Relaxed surfaces of CeLi2P2 (P-3m1)

Miller indices refer to the conventional cell with roughly a = 4.2 Å, c = 6.8 Å. A slab's termination, or an adsorbate's site, needn't be the most stable one. Unless it was free, the lattice is the bulk crystal's, which may come from another functional.

A (0001) slab (2 Ce, 4 Li and 4 P atoms), relaxed in r2SCAN:
10
Lattice="4.1522 0 0 -2.0761 3.5959 0 0 0 27.2761" pbc="T T F"
Li 2.076 1.199 7.898
P 0 2.397 8.764
Ce 0 0 10.313
P 2.076 1.199 11.849
Li 0 2.397 12.829
Li 2.076 1.199 14.447
P 0 2.397 15.427
Ce 0 0 16.963
P 2.076 1.199 18.512
Li 0 2.397 19.378

A (10-11) slab (5 Ce, 10 Li and 10 P atoms), relaxed in r2SCAN:
25
Lattice="4.1522 0 0 2.0761 7.5649 0 0 0 30.0569" pbc="T T F"
Li 2.076 1.598 7.949
P 4.152 0.164 8.392
Ce 4.152 5.897 8.762
P 2.076 3.965 9.021
Li 4.152 2.497 9.615
Li 2.076 7.508 10.946
P 4.152 6.071 11.533
Ce 2.076 4.135 11.861
P 4.152 2.221 12.193
Li 2.076 0.787 12.776
Li 4.152 5.796 14.112
P 2.076 4.363 14.701
Ce 4.152 2.437 15.028
P 2.076 0.512 15.356
Li 2.076 6.643 15.945
Li 2.076 4.087 17.281
P 4.152 2.653 17.864
Ce 2.076 0.739 18.196
P 2.076 6.368 18.524
Li 4.152 4.931 19.111
Li 4.152 2.378 20.442
P 2.076 0.909 21.035
Ce 2.076 6.542 21.295
P 4.152 4.71 21.665
Li 2.076 3.276 22.108

A (10-12) slab (6 Ce, 12 Li and 12 P atoms), relaxed in r2SCAN:
30
Lattice="4.1522 0 0 0 9.7989 0 0 0 28.423" pbc="T T F"
Li 0 1.224 7.943
P 2.076 2.68 7.867
Ce 0 4.55 8.201
P 2.076 6.394 8.438
Li 0 7.793 8.535
P 0 9.735 10.179
Li 2.076 8.186 10.324
Ce 2.076 1.879 10.55
Li 2.076 5.347 10.78
P 0 3.806 10.882
P 2.076 7.118 12.689
Li 0 5.572 12.778
Ce 0 9.035 12.976
Li 0 2.714 13.216
P 2.076 1.16 13.304
P 0 4.484 15.119
Li 2.076 2.931 15.207
Ce 2.076 6.408 15.447
Li 2.076 0.072 15.645
P 0 8.325 15.734
P 2.076 1.838 17.541
Li 0 0.298 17.643
Ce 0 3.766 17.873
Li 0 7.257 18.099
P 2.076 5.708 18.244
Li 2.076 7.651 19.888
P 0 9.049 19.985
Ce 2.076 1.094 20.222
Li 2.076 4.42 20.48
P 0 2.964 20.556

A (10-13) slab (6 Ce, 12 Li and 12 P atoms), relaxed in r2SCAN:
30
Lattice="4.1522 0 0 2.0761 12.6756 0 0 0 26.7928" pbc="T T F"
Li 4.152 0.207 7.903
P 2.076 1.698 8.088
Ce 4.152 3.477 8.759
P 2.076 5.256 9.341
Li 4.152 6.599 9.721
Li 4.152 9.87 9.768
P 2.076 11.291 9.907
Ce 2.076 0.445 10.594
P 4.152 2.274 11.266
Li 2.076 3.802 11.444
Li 2.076 6.67 11.542
P 4.152 8.215 11.719
Ce 2.076 10.048 12.46
P 4.152 11.856 13.145
Li 4.152 0.732 13.344
Li 4.152 3.631 13.448
P 2.076 5.183 13.647
Ce 4.152 6.991 14.333
P 2.076 8.824 15.074
Li 2.076 0.561 15.348
Li 4.152 10.369 15.251
P 4.152 2.089 15.527
Ce 2.076 3.918 16.199
P 4.152 5.748 16.885
Li 2.076 7.169 17.024
Li 2.076 10.44 17.071
P 4.152 11.783 17.451
Ce 4.152 0.887 18.033
P 2.076 2.665 18.705
Li 4.152 4.157 18.89
